Relaxed structures from a DFT study of an N dangling bond (backed by three Ga) near the interface of Si3N4 on the polar faces of GaN

They can include metastable forms and reference structures, such as a clean host or a free molecule. Learned potentials proposed many of the starting structures, and made any amorphous part.

A reaction's end (Ga75H22N146Si50, charge +1), relaxed in r2SCAN:
293
Lattice="11.4786 0 0 -0.4415 11.4701 0 -0.2932 -0.2245 23.9293" pbc="T T T"
H 7.255 10.296 0.019
N 10.174 1.241 0.446
N 0.018 6.635 0.534
N 6.233 4.816 0.636
N 9.178 4.405 0.667
H 5.292 5.205 0.741
N 1.686 0.448 0.833
N 7.032 1.915 0.771
N 3.849 2.742 0.815
N 0.785 3.587 0.834
N 2.162 8.879 0.836
N 10.536 9.643 0.775
N 4.307 11.14 0.771
N 3.062 5.819 0.854
N 8.28 7.364 0.908
N 5.247 8.17 0.921
N 7.434 10.398 1.008
Ga 8.757 2.493 1.247
Ga 10.117 7.853 1.337
Ga 9.24 10.987 1.316
Ga 3.364 0.934 1.446
Ga 0.408 1.697 1.359
Ga 5.715 3.061 1.397
Ga 10.947 4.875 1.411
Ga 7.864 5.575 1.447
Ga 1.718 7.062 1.366
Ga 0.826 10.206 1.387
Ga 6.548 0.25 1.454
Ga 2.597 4.104 1.473
Ga 3.879 9.448 1.511
Ga 7.011 8.634 1.576
Ga 4.469 6.628 1.663
N 0.356 1.758 3.332
N 8.794 2.518 3.262
N 5.653 3.273 3.342
N 10.96 4.846 3.33
N 1.684 7.104 3.35
N 10.094 7.86 3.299
N 9.22 10.954 3.294
N 6.531 0.208 3.403
N 3.47 0.972 3.395
N 2.571 4.028 3.407
N 7.858 5.566 3.359
N 3.9 9.391 3.423
N 0.809 10.14 3.358
N 4.786 6.367 3.48
N 6.997 8.631 3.472
Ga 1.678 0.467 3.993
Ga 10.092 1.252 3.994
Ga 7.016 2.007 3.967
Ga 3.899 2.752 4.032
Ga 0.796 3.522 4
Ga 9.204 4.279 3.979
Ga 6.101 5.034 4.017
Ga -0.07 6.616 4.018
Ga 8.346 7.349 4.024
Ga 2.108 8.883 4.036
Ga 10.525 9.661 3.979
Ga 7.462 10.45 4.02
Ga 2.974 5.812 4.056
Ga 5.238 8.155 4.124
Ga 4.339 11.191 4.07
N 7.003 2.003 5.928
N 0.806 3.525 5.95
N 9.209 4.29 5.924
N 6.107 5.048 5.95
N 10.525 9.66 5.933
N 1.686 0.472 5.959
N 10.091 1.239 5.952
N 3.899 2.761 5.975
N 3.009 5.819 5.983
N -0.071 6.597 5.959
N 8.338 7.357 5.956
N 5.225 8.122 6.028
N 2.125 8.889 5.975
N 7.453 10.43 5.963
N 4.339 11.178 6.004
Ga 6.558 0.224 6.609
Ga 3.441 0.983 6.631
Ga 0.376 1.745 6.629
Ga 8.761 2.507 6.588
Ga 5.67 3.258 6.599
Ga 2.569 4.029 6.621
Ga 10.975 4.802 6.594
Ga 7.88 5.565 6.568
Ga 4.783 6.315 6.616
Ga 1.698 7.106 6.616
Ga 10.099 7.892 6.608
Ga 7.011 8.644 6.6
Ga 3.884 9.395 6.636
Ga 0.803 10.168 6.63
Ga 9.217 10.927 6.617
N 8.758 2.508 8.535
N 5.666 3.249 8.542
N 10.991 4.801 8.54
N 7.878 5.576 8.498
N 1.714 7.102 8.546
N 6.999 8.639 8.531
N 6.547 0.206 8.563
N 3.444 0.98 8.579
N 0.389 1.739 8.596
N 2.576 4.028 8.567
N 4.789 6.3 8.552
N 10.108 7.916 8.551
N 3.889 9.371 8.563
N 0.816 10.161 8.595
N 9.216 10.921 8.57
Ga 9.204 4.311 9.132
Ga -0.058 6.611 9.147
Ga 8.336 7.363 9.13
Ga 10.086 1.239 9.2
Ga 6.994 1.991 9.193
Ga 3.898 2.761 9.226
Ga 6.129 5.027 9.166
Ga 3.012 5.811 9.207
Ga 5.234 8.095 9.151
Ga 2.131 8.873 9.236
Ga 7.446 10.411 9.197
Ga 4.317 11.155 9.186
Ga 1.706 0.455 9.292
Ga 0.83 3.524 9.25
Ga 10.545 9.691 9.292
N 8.349 7.383 11.04
N 10.065 1.25 11.135
N 9.2 4.347 11.052
N 6.145 4.991 11.11
N 3.008 5.809 11.146
N -0.057 6.641 11.061
N 5.249 8.055 11.081
N 4.279 11.102 11.116
N 6.996 1.968 11.155
N 3.9 2.764 11.175
N 0.829 3.534 11.242
N 2.149 8.84 11.185
N 7.434 10.401 11.158
N 1.721 0.436 11.271
N 10.557 9.75 11.319
Ga 6.481 0.162 11.715
Ga 8.777 2.571 11.7
Ga 10.962 4.874 11.657
Ga 7.874 5.629 11.721
Ga 4.8 6.258 11.708
Ga 10.096 7.905 11.736
Ga 7.003 8.594 11.707
Ga 5.672 3.224 11.78
Ga 1.679 7.056 11.819
Ga 3.936 9.291 11.759
Ga 3.494 0.972 11.87
Ga 0.351 1.718 11.857
Ga 2.607 4.059 11.926
Ga 9.13 11.008 11.874
Ga 0.932 10.11 12.016
H 3.778 1.125 13.45
H 0.203 1.52 13.392
N 6.11 -0.015 13.543
N 8.949 2.95 13.551
N 10.799 5.2 13.586
N 8.088 5.776 13.635
N 5.02 6.101 13.6
N 10.007 7.821 13.631
N 6.992 8.282 13.594
N 1.412 7.12 13.739
N 4.067 8.679 13.746
N 2.963 4.271 13.796
N 9.034 -0.012 13.928
N 5.589 3.13 13.862
H -0.008 4.534 14.001
N 1.575 9.808 13.956
H 6.562 3.376 14.085
Si 9.155 4.572 14.083
Si 8.41 7.419 14.148
H 4.27 9.615 14.131
Si 5.505 7.607 14.194
Si -0.209 6.835 14.263
H 0.456 2.655 14.441
Si 4.569 4.644 14.351
Si 2.392 8.329 14.48
H 9.332 10.96 14.477
Si 5.601 1.317 14.567
Si 6.968 11.163 14.612
Si 8.839 1.709 14.708
N 0.561 3.393 15.142
Si 0.899 10.589 15.247
N 7.26 1.362 15.274
Si 2.185 3.896 15.26
N 1.523 0.797 15.492
N 9.214 4.324 15.75
N 10.675 10.633 15.675
N 3.374 2.726 15.841
N 4.659 0.439 15.894
N 10.102 1.83 15.907
N 5.704 7.635 15.905
N 8.481 7.853 15.855
N 6.597 10.158 15.918
N -0.371 6.785 16.013
N 4.724 4.819 16.083
Si 10.626 3.453 16.164
N 2.812 8.03 16.17
Si -0.098 0.795 16.273
Si 3.024 1.162 16.266
H 9.06 5.115 16.361
N 1.968 5.243 16.394
Si 7.049 8.575 16.438
Si 9.82 7.58 16.892
Si 4.385 7.915 16.897
N 1.299 10.023 16.892
Si 5.277 10.846 16.904
H 6.431 2.041 17.042
Si 4.549 3.324 16.968
Si 0.517 5.745 17.145
Si 3.464 5.38 17.195
Si -0.353 10.189 17.294
N 4.259 9.563 17.529
N 11.093 4.199 17.605
Si 2.521 9.159 17.596
N 5.704 2.337 17.701
H 6.819 6.043 17.825
N 2.588 1.338 17.912
N 10.318 8.906 17.941
N -0.137 0.305 18
N 9.414 6.43 18.082
N 4.08 6.683 18.098
N 6.867 0.097 18.16
N 3.516 3.988 18.196
N 7.099 8.751 18.152
H 2.035 0.599 18.321
H 8.786 2.119 18.598
N 0.621 6.733 18.589
Si 7.94 5.983 18.775
Si 2.673 2.716 18.916
Si 7.385 10.343 18.876
Si 10.083 3.873 19.033
Si 5.923 1.242 19.123
N 9.656 2.192 19.122
N 8.371 4.405 19.282
N 2.121 8.841 19.336
Si 10.374 0.671 19.414
Si 10.579 6.501 19.365
N 8.99 10.658 19.508
Si 10.124 9.285 19.641
Si 6.517 8.109 19.715
Si 4.288 6.269 19.816
N 4.987 -0.091 19.942
Si 1.621 7.259 19.935
N 1.309 3.018 19.959
N 3.818 2.273 20.093
N 10.935 4.964 20.073
N 5.458 4.888 20.177
N 7.514 6.841 20.239
N 6.408 2.442 20.333
N 2.582 5.85 20.273
N 9.915 7.758 20.317
N 4.91 7.906 20.277
N 6.653 9.739 20.317
Si 7.149 3.986 20.373
N 2.15 0.307 20.507
Si 1.138 4.646 20.602
N -0.017 9.876 20.603
Si 1.727 10.052 20.582
Si 4.906 3.34 20.704
Si 3.786 0.722 20.778
Si 4.794 9.72 20.801
Si 1.142 1.59 21.045
N 11.001 0.928 21.134
H -0.377 10.69 21.118
Si 8.705 7.359 21.46
H 0.18 8.23 21.516
N 0.72 7.364 21.562
N 3.15 9.869 21.68
Si 7.276 10.08 21.913
N 7.424 4.25 22.104
N 8.384 0.268 22.159
N 0.794 4.83 22.319
N 8.21 8.724 22.325
N 4.528 3.627 22.364
N 9.559 6.016 22.357
N 5.544 10.137 22.409
H 7.59 0.797 22.541
N 4.095 0.939 22.456
Si 9.824 1.248 22.492
N 1.692 2.299 22.53
N 10.153 3.025 22.524
H 5.569 6.107 22.59
Si -0.153 6.236 22.63
Si 9.004 4.381 22.812
Si 5.856 4.673 22.781
Si 4.066 10.832 22.944
Si 3.441 2.405 23.016
Si 0.403 3.353 23.037
H 1.933 8.657 23.742
H 10.171 9.407 23.683
H 7.935 7.321 23.827
H 4.95 7.915 23.829

A reaction's end (Ga75H22N146Si50, charge +1), relaxed in r2SCAN:
293
Lattice="11.4786 0 0 -0.4415 11.4701 0 -0.2932 -0.2245 23.9293" pbc="T T T"
H 7.24 10.29 0
N 10.162 1.237 0.427
N 0.043 6.632 0.542
N 9.183 4.404 0.689
N 6.988 1.964 0.799
N 3.836 2.707 0.845
N 0.759 3.571 0.837
N 6.124 4.971 0.779
N 2.17 8.859 0.831
N 10.542 9.637 0.77
N 4.305 11.087 0.781
N 1.685 0.438 0.889
N 3.052 5.773 0.91
N 8.315 7.335 0.947
N 5.244 8.078 0.924
N 7.418 10.395 0.99
Ga 8.733 2.504 1.25
Ga 10.088 7.836 1.307
Ga 9.23 10.964 1.302
Ga 6.541 0.263 1.444
Ga 0.382 1.692 1.364
Ga 5.694 3.166 1.427
Ga 10.944 4.884 1.423
Ga 7.852 5.59 1.45
Ga 4.769 6.263 1.428
Ga 1.769 7.043 1.382
Ga 0.829 10.163 1.382
Ga 3.394 0.898 1.47
Ga 2.574 4.063 1.477
Ga 7.033 8.577 1.511
Ga 3.917 9.341 1.51
N 0.355 1.742 3.335
N 8.797 2.503 3.265
N 10.968 4.834 3.34
N 10.116 7.853 3.305
N 9.22 10.94 3.284
N 6.534 0.197 3.396
N 3.473 0.946 3.411
N 5.651 3.255 3.378
N 2.569 4.003 3.412
N 7.87 5.536 3.39
N 4.808 6.311 3.391
N 1.697 7.09 3.356
N 6.999 8.615 3.446
N 3.905 9.368 3.423
N 0.816 10.127 3.352
Ga 1.679 0.45 3.992
Ga 10.087 1.233 3.988
Ga 7.016 1.992 3.962
Ga 3.901 2.733 4.037
Ga 0.798 3.512 4.002
Ga 9.209 4.266 3.981
Ga 6.104 5.025 4.024
Ga 3.023 5.807 3.996
Ga -0.057 6.607 4.013
Ga 8.353 7.336 3.986
Ga 5.236 8.087 4.049
Ga 2.122 8.867 4.026
Ga 10.526 9.646 3.966
Ga 7.456 10.421 3.993
Ga 4.35 11.157 4.061
N 7.009 1.988 5.931
N 9.218 4.274 5.934
N 8.345 7.346 5.943
N 10.531 9.652 5.929
N 7.456 10.415 5.949
N 1.688 0.459 5.96
N 10.095 1.225 5.951
N 3.901 2.744 5.983
N 0.811 3.511 5.955
N 6.115 5.033 5.965
N 3.021 5.806 5.954
N -0.064 6.584 5.961
N 5.229 8.095 5.986
N 2.129 8.878 5.971
N 4.345 11.162 6.002
Ga 6.565 0.208 6.596
Ga 3.446 0.965 6.624
Ga 0.379 1.732 6.624
Ga 8.766 2.494 6.585
Ga 5.676 3.244 6.593
Ga 2.577 4.025 6.605
Ga 10.98 4.792 6.589
Ga 7.888 5.559 6.556
Ga 4.786 6.302 6.6
Ga 1.711 7.088 6.596
Ga 10.101 7.88 6.591
Ga 7.01 8.624 6.566
Ga 3.897 9.371 6.608
Ga 0.807 10.152 6.62
Ga 9.217 10.912 6.603
N 8.763 2.499 8.538
N 5.67 3.239 8.546
N 10.996 4.793 8.543
N 7.884 5.569 8.497
N 4.791 6.292 8.548
N 1.72 7.091 8.538
N 10.112 7.907 8.545
N 7.001 8.629 8.514
N 3.895 9.359 8.55
N 6.551 0.196 8.559
N 3.448 0.97 8.58
N 0.392 1.731 8.598
N 2.58 4.021 8.563
N 0.82 10.152 8.593
N 9.218 10.913 8.566
Ga 9.207 4.304 9.124
Ga -0.053 6.605 9.135
Ga 8.338 7.357 9.115
Ga 5.24 8.086 9.136
Ga 10.089 1.23 9.193
Ga 6.998 1.98 9.185
Ga 3.9 2.753 9.214
Ga 0.834 3.517 9.24
Ga 6.134 5.021 9.152
Ga 3.016 5.803 9.197
Ga 2.137 8.862 9.219
Ga 7.449 10.398 9.18
Ga 4.323 11.143 9.171
Ga 1.709 0.446 9.284
Ga 10.548 9.681 9.276
N 8.35 7.38 11.034
N 10.07 1.247 11.136
N 9.203 4.344 11.051
N 6.148 4.989 11.108
N -0.055 6.639 11.058
N 5.252 8.05 11.076
N 4.282 11.097 11.11
N 6.999 1.962 11.156
N 3.901 2.76 11.176
N 0.832 3.532 11.243
N 3.011 5.804 11.15
N 2.15 8.835 11.18
N 7.437 10.396 11.151
N 1.724 0.434 11.273
N 10.559 9.745 11.315
Ga 6.484 0.154 11.705
Ga 8.78 2.568 11.696
Ga 10.963 4.872 11.65
Ga 7.878 5.627 11.711
Ga 4.806 6.256 11.698
Ga 10.096 7.902 11.728
Ga 7.005 8.591 11.699
Ga 3.937 9.285 11.743
Ga 5.677 3.222 11.765
Ga 1.678 7.055 11.811
Ga 3.499 0.965 11.86
Ga 0.354 1.717 11.856
Ga 2.609 4.053 11.91
Ga 9.133 11.003 11.859
Ga 0.93 10.107 12.001
H 3.802 1.13 13.446
H 0.209 1.541 13.396
N 6.113 -0.019 13.539
N 8.946 2.955 13.552
N 10.794 5.204 13.588
N 8.083 5.781 13.634
N 5.016 6.103 13.602
N 10.003 7.821 13.63
N 6.989 8.287 13.594
N 1.413 7.116 13.744
N 4.064 8.679 13.743
N 2.966 4.274 13.81
N 9.035 -0.007 13.93
N 5.587 3.134 13.868
H -0.016 4.537 14.002
N 1.566 9.804 13.96
H 6.563 3.376 14.083
Si 9.151 4.575 14.084
H 4.269 9.619 14.119
Si 8.406 7.424 14.151
Si 5.502 7.617 14.195
Si -0.215 6.836 14.268
Si 4.585 4.646 14.361
H 0.448 2.672 14.459
Si 2.392 8.334 14.479
H 9.334 10.965 14.476
Si 5.605 1.318 14.552
Si 6.97 11.166 14.61
Si 8.839 1.712 14.705
N 0.55 3.408 15.164
N 7.258 1.367 15.268
Si 2.165 3.924 15.282
Si 0.895 10.592 15.25
N 1.525 0.803 15.492
N 10.673 10.644 15.681
N 9.203 4.335 15.754
N 4.659 0.467 15.892
N 10.098 1.839 15.909
N 3.353 2.756 15.856
N 5.702 7.646 15.907
N 8.477 7.859 15.861
N 6.595 10.172 15.925
N -0.38 6.793 16.022
N 4.725 4.834 16.09
Si 10.608 3.463 16.184
N 2.813 8.041 16.172
Si -0.1 0.807 16.274
Si 3.024 1.174 16.262
H 9.034 5.125 16.363
N 1.962 5.267 16.405
Si 7.047 8.588 16.442
Si 9.812 7.591 16.906
Si 4.386 7.929 16.902
N 1.295 10.032 16.895
Si 5.281 10.873 16.91
Si 4.554 3.346 16.98
H 6.435 2.06 17.059
Si 3.461 5.399 17.205
Si 0.504 5.758 17.158
Si -0.357 10.203 17.303
N 4.252 9.584 17.52
N 11.076 4.216 17.625
Si 2.516 9.171 17.602
N 5.703 2.357 17.711
N 2.594 1.353 17.912
H 6.816 6.078 17.906
N -0.132 0.327 18.002
N 10.316 8.919 17.951
N 9.41 6.444 18.107
N 4.076 6.7 18.103
N 6.856 0.126 18.167
N 3.505 4 18.192
N 7.101 8.773 18.154
H 2.017 0.623 18.304
N 0.624 6.743 18.598
H 8.732 2.151 18.68
Si 7.948 6.019 18.845
Si 2.686 2.722 18.931
Si 7.383 10.371 18.87
N 9.648 2.216 19.118
Si 10.065 3.893 19.064
Si 5.911 1.279 19.153
N 2.119 8.85 19.334
Si 10.37 0.696 19.417
N 8.372 4.448 19.374
Si 10.587 6.521 19.384
N 8.989 10.684 19.492
Si 6.526 8.144 19.724
Si 10.12 9.308 19.655
Si 4.299 6.282 19.827
N 4.989 -0.073 19.948
Si 1.626 7.271 19.948
N 1.332 3.03 19.978
N 3.852 2.278 20.085
N 10.959 4.982 20.086
N 5.436 4.898 20.164
N 2.588 5.862 20.277
N 7.532 6.905 20.296
N 9.928 7.776 20.328
N 4.915 7.931 20.262
N 6.659 9.773 20.316
N 6.42 2.478 20.367
N 2.153 0.32 20.499
Si 7.12 4.047 20.456
Si 1.165 4.657 20.623
N -0.013 9.894 20.603
Si 1.732 10.064 20.583
Si 3.786 0.73 20.792
Si 4.905 3.358 20.753
Si 4.806 9.749 20.803
N 10.995 0.948 21.131
Si 1.136 1.592 21.055
H -0.376 10.696 21.134
Si 8.738 7.429 21.52
H 0.193 8.239 21.534
N 0.727 7.37 21.565
N 3.158 9.869 21.673
Si 7.304 10.188 21.893
N 8.351 0.38 22.101
N 7.348 4.33 22.191
N 0.805 4.83 22.329
N 8.392 8.928 22.26
H 7.542 0.933 22.405
N 4.51 3.582 22.409
N 9.574 6.042 22.364
H 6.069 7.429 22.43
N 5.561 10.183 22.392
N 4.066 0.92 22.472
Si 9.806 1.294 22.493
N 10.125 3.062 22.512
N 1.667 2.281 22.55
H 5.254 5.99 22.558
Si -0.135 6.241 22.663
H 6.623 7.724 22.823
Si 8.961 4.421 22.854
Si 0.38 3.355 23.046
Si 5.751 4.681 22.968
Si 4.068 10.82 22.963
Si 3.423 2.378 23.056
H 1.942 8.627 23.739
H 10.15 9.402 23.677
H 4.978 7.897 23.836

A reaction's end (Ga75H22N146Si50, charge +1), relaxed in r2SCAN:
293
Lattice="11.4786 0 0 -0.4415 11.4701 0 -0.2932 -0.2245 23.9293" pbc="T T T"
H 7.166 10.319 0.002
N 10.165 1.229 0.432
N 0.036 6.618 0.539
N 9.183 4.399 0.689
N 1.685 0.415 0.832
N 6.999 1.947 0.78
N 3.839 2.703 0.838
N 0.765 3.559 0.836
N 6.135 4.967 0.767
N 2.163 8.848 0.838
N 10.546 9.626 0.773
N 4.302 11.079 0.778
N 3.059 5.764 0.853
N 8.309 7.329 0.929
N 5.26 8.064 0.886
N 7.425 10.382 0.977
Ga 8.737 2.491 1.261
Ga 9.237 10.982 1.315
Ga 0.412 1.671 1.361
Ga 5.694 3.153 1.409
Ga 10.953 4.858 1.428
Ga 4.75 6.245 1.421
Ga 1.792 7.016 1.371
Ga 10.155 7.815 1.358
Ga 0.859 10.178 1.431
Ga 6.53 0.262 1.455
Ga 3.37 0.894 1.46
Ga 2.588 4.078 1.471
Ga 7.841 5.53 1.493
Ga 3.916 9.326 1.496
Ga 6.99 8.595 1.552
N 0.358 1.731 3.333
N 8.798 2.494 3.267
N 10.968 4.823 3.341
N 1.694 7.079 3.35
N 10.107 7.839 3.303
N 9.222 10.927 3.281
N 6.536 0.184 3.396
N 3.474 0.937 3.404
N 5.658 3.246 3.364
N 2.573 3.993 3.407
N 7.876 5.534 3.397
N 4.816 6.304 3.384
N 7.006 8.6 3.448
N 3.913 9.353 3.41
N 0.819 10.115 3.38
Ga 1.685 0.447 4.004
Ga 10.095 1.227 3.993
Ga 7.014 1.985 3.968
Ga 3.903 2.724 4.032
Ga 0.806 3.499 4.004
Ga 9.215 4.254 3.995
Ga 6.098 5.015 4.03
Ga 3.025 5.796 3.992
Ga -0.048 6.592 4.022
Ga 8.352 7.324 4.022
Ga 2.128 8.848 4.032
Ga 10.531 9.639 3.983
Ga 7.457 10.415 4.006
Ga 5.231 8.071 4.059
Ga 4.344 11.147 4.059
N 7.009 1.977 5.931
N 9.217 4.264 5.938
N 3.022 5.797 5.949
N 10.528 9.639 5.934
N 1.688 0.45 5.966
N 10.094 1.213 5.951
N 3.903 2.734 5.977
N 0.81 3.501 5.954
N 6.114 5.022 5.965
N -0.066 6.575 5.962
N 8.345 7.336 5.956
N 5.229 8.086 5.988
N 2.132 8.866 5.973
N 7.456 10.404 5.952
N 4.344 11.151 5.997
Ga 6.561 0.199 6.601
Ga 3.448 0.958 6.627
Ga 0.38 1.724 6.63
Ga 8.764 2.482 6.591
Ga 5.674 3.233 6.598
Ga 2.578 4.014 6.605
Ga 10.982 4.78 6.597
Ga 7.885 5.544 6.567
Ga 4.784 6.291 6.605
Ga 1.713 7.077 6.6
Ga 10.104 7.87 6.606
Ga 7.005 8.616 6.58
Ga 3.897 9.362 6.616
Ga 0.81 10.143 6.626
Ga 9.216 10.903 6.613
N 8.759 2.489 8.539
N 5.667 3.229 8.545
N 10.993 4.784 8.544
N 7.88 5.559 8.501
N 4.788 6.282 8.547
N 1.717 7.082 8.537
N 6.997 8.62 8.519
N 6.548 0.187 8.559
N 3.446 0.96 8.579
N 0.389 1.721 8.599
N 2.577 4.011 8.56
N 10.109 7.898 8.551
N 3.893 9.35 8.552
N 0.817 10.143 8.594
N 9.215 10.903 8.569
Ga 9.205 4.294 9.13
Ga -0.054 6.594 9.142
Ga 8.334 7.348 9.123
Ga 5.234 8.076 9.143
Ga 10.086 1.221 9.199
Ga 6.994 1.971 9.191
Ga 3.898 2.744 9.22
Ga 0.833 3.508 9.245
Ga 6.129 5.01 9.158
Ga 3.013 5.793 9.201
Ga 2.134 8.852 9.224
Ga 7.444 10.39 9.189
Ga 4.319 11.134 9.177
Ga 1.708 0.437 9.288
Ga 10.546 9.674 9.286
N 8.344 7.372 11.037
N 10.063 1.238 11.138
N 9.197 4.335 11.053
N 6.141 4.98 11.107
N 3.004 5.796 11.145
N -0.061 6.63 11.06
N 5.245 8.042 11.077
N 4.276 11.088 11.112
N 6.992 1.954 11.157
N 3.895 2.752 11.174
N 0.826 3.522 11.241
N 2.144 8.827 11.18
N 7.43 10.388 11.155
N 1.72 0.425 11.273
N 10.554 9.738 11.316
Ga 6.476 0.147 11.713
Ga 8.772 2.559 11.699
Ga 10.959 4.862 11.653
Ga 7.869 5.618 11.714
Ga 4.796 6.245 11.702
Ga 10.091 7.893 11.731
Ga 6.997 8.582 11.703
Ga 3.931 9.277 11.749
Ga 5.669 3.214 11.774
Ga 1.675 7.045 11.816
Ga 3.494 0.96 11.862
Ga 0.349 1.708 11.857
Ga 2.601 4.047 11.922
Ga 9.126 10.995 11.866
Ga 0.927 10.099 12.007
H 0.2 1.52 13.395
N 6.096 -0.027 13.543
H 3.804 1.126 13.451
N 8.941 2.945 13.552
N 10.789 5.195 13.587
N 8.077 5.771 13.631
N 5.008 6.093 13.599
N 9.994 7.817 13.63
N 6.979 8.278 13.595
N 1.399 7.119 13.74
N 4.055 8.672 13.744
N 2.947 4.264 13.798
N 9.018 -0.013 13.933
N 5.575 3.128 13.861
H -0.017 4.532 14.003
N 1.565 9.808 13.958
H 6.547 3.372 14.088
Si 9.144 4.567 14.079
Si 8.397 7.413 14.143
H 4.262 9.611 14.121
Si 5.49 7.601 14.189
Si 4.555 4.638 14.35
Si -0.222 6.832 14.26
H 0.436 2.656 14.448
Si 2.38 8.329 14.477
H 9.316 10.958 14.479
Si 5.575 1.312 14.554
Si 6.952 11.164 14.613
Si 8.822 1.706 14.708
N 0.545 3.389 15.156
Si 0.889 10.591 15.246
N 7.239 1.362 15.271
Si 2.17 3.893 15.262
N 1.512 0.798 15.502
N 9.197 4.324 15.749
N 10.664 10.636 15.675
N 3.361 2.727 15.849
N 4.643 0.441 15.9
N 10.083 1.829 15.913
N 5.687 7.636 15.905
N 8.464 7.851 15.854
N 6.584 10.164 15.928
N -0.391 6.784 16.015
N 4.709 4.82 16.085
Si 10.604 3.453 16.171
N 2.797 8.034 16.171
Si -0.111 0.8 16.271
Si 3.012 1.164 16.276
H 9.044 5.121 16.351
N 1.951 5.244 16.395
Si 7.03 8.577 16.429
Si 9.801 7.58 16.889
Si 4.368 7.917 16.896
N 1.284 10.025 16.896
Si 5.26 10.852 16.908
Si 4.535 3.328 16.975
H 6.411 2.038 17.051
Si 0.501 5.745 17.143
Si 3.448 5.381 17.195
Si -0.367 10.193 17.291
N 4.246 9.564 17.536
N 11.066 4.205 17.613
Si 2.506 9.161 17.596
N 5.692 2.344 17.714
H 6.79 6.046 17.843
N 2.584 1.339 17.926
N 10.299 8.911 17.94
N -0.154 0.308 18.002
N 9.387 6.437 18.091
N 4.062 6.686 18.1
N 7.083 8.755 18.149
N 6.849 0.106 18.173
N 3.497 3.993 18.198
H 2.03 0.603 18.335
H 8.755 2.132 18.611
N 0.606 6.742 18.584
Si 7.918 5.978 18.783
Si 2.666 2.722 18.927
Si 7.375 10.351 18.864
Si 10.059 3.88 19.047
Si 5.909 1.263 19.142
N 9.632 2.201 19.123
N 8.349 4.424 19.34
N 2.102 8.845 19.339
Si 10.358 0.684 19.411
Si 10.571 6.502 19.358
N 8.974 10.666 19.517
Si 10.114 9.297 19.634
Si 6.482 8.122 19.697
Si 4.268 6.258 19.817
Si 1.606 7.26 19.937
N 4.967 -0.084 19.95
N 1.291 3.02 19.961
N 3.806 2.292 20.117
N 10.919 4.974 20.079
N 5.428 4.894 20.17
N 7.481 6.862 20.249
N 2.56 5.85 20.272
N 9.9 7.767 20.314
N 4.885 7.918 20.27
N 6.652 9.738 20.313
N 6.392 2.458 20.367
Si 7.111 4.017 20.434
N 2.134 0.309 20.51
Si 1.121 4.645 20.607
N -0.04 9.879 20.615
Si 1.707 10.055 20.585
Si 3.768 0.735 20.788
Si 4.889 3.359 20.753
Si 4.741 9.719 20.791
N 10.981 0.933 21.135
Si 1.127 1.594 21.052
H -0.394 10.712 21.106
Si 8.704 7.29 21.41
H 0.169 8.231 21.522
N 0.702 7.363 21.562
N 3.122 9.858 21.686
Si 7.183 10.197 21.879
N 8.344 0.312 22.164
N 7.364 4.291 22.173
N 0.771 4.825 22.318
N 8.174 8.763 22.276
N 4.515 3.627 22.413
N 9.534 6.035 22.37
N 5.509 10.156 22.391
N 4.067 0.931 22.467
Si 9.815 1.27 22.5
N 1.672 2.295 22.536
N 10.122 3.038 22.519
H 7.577 0.843 22.604
H 5.504 6.11 22.57
Si -0.148 6.235 22.652
Si 8.961 4.378 22.848
Si 5.785 4.708 22.948
Si 3.424 2.399 23.047
Si 0.387 3.35 23.047
Si 4.022 10.824 22.962
H 8.635 8.846 23.172
H 1.921 8.632 23.745
H 10.39 9.456 23.692
H 7.931 7.081 23.847
H 4.989 7.882 23.795
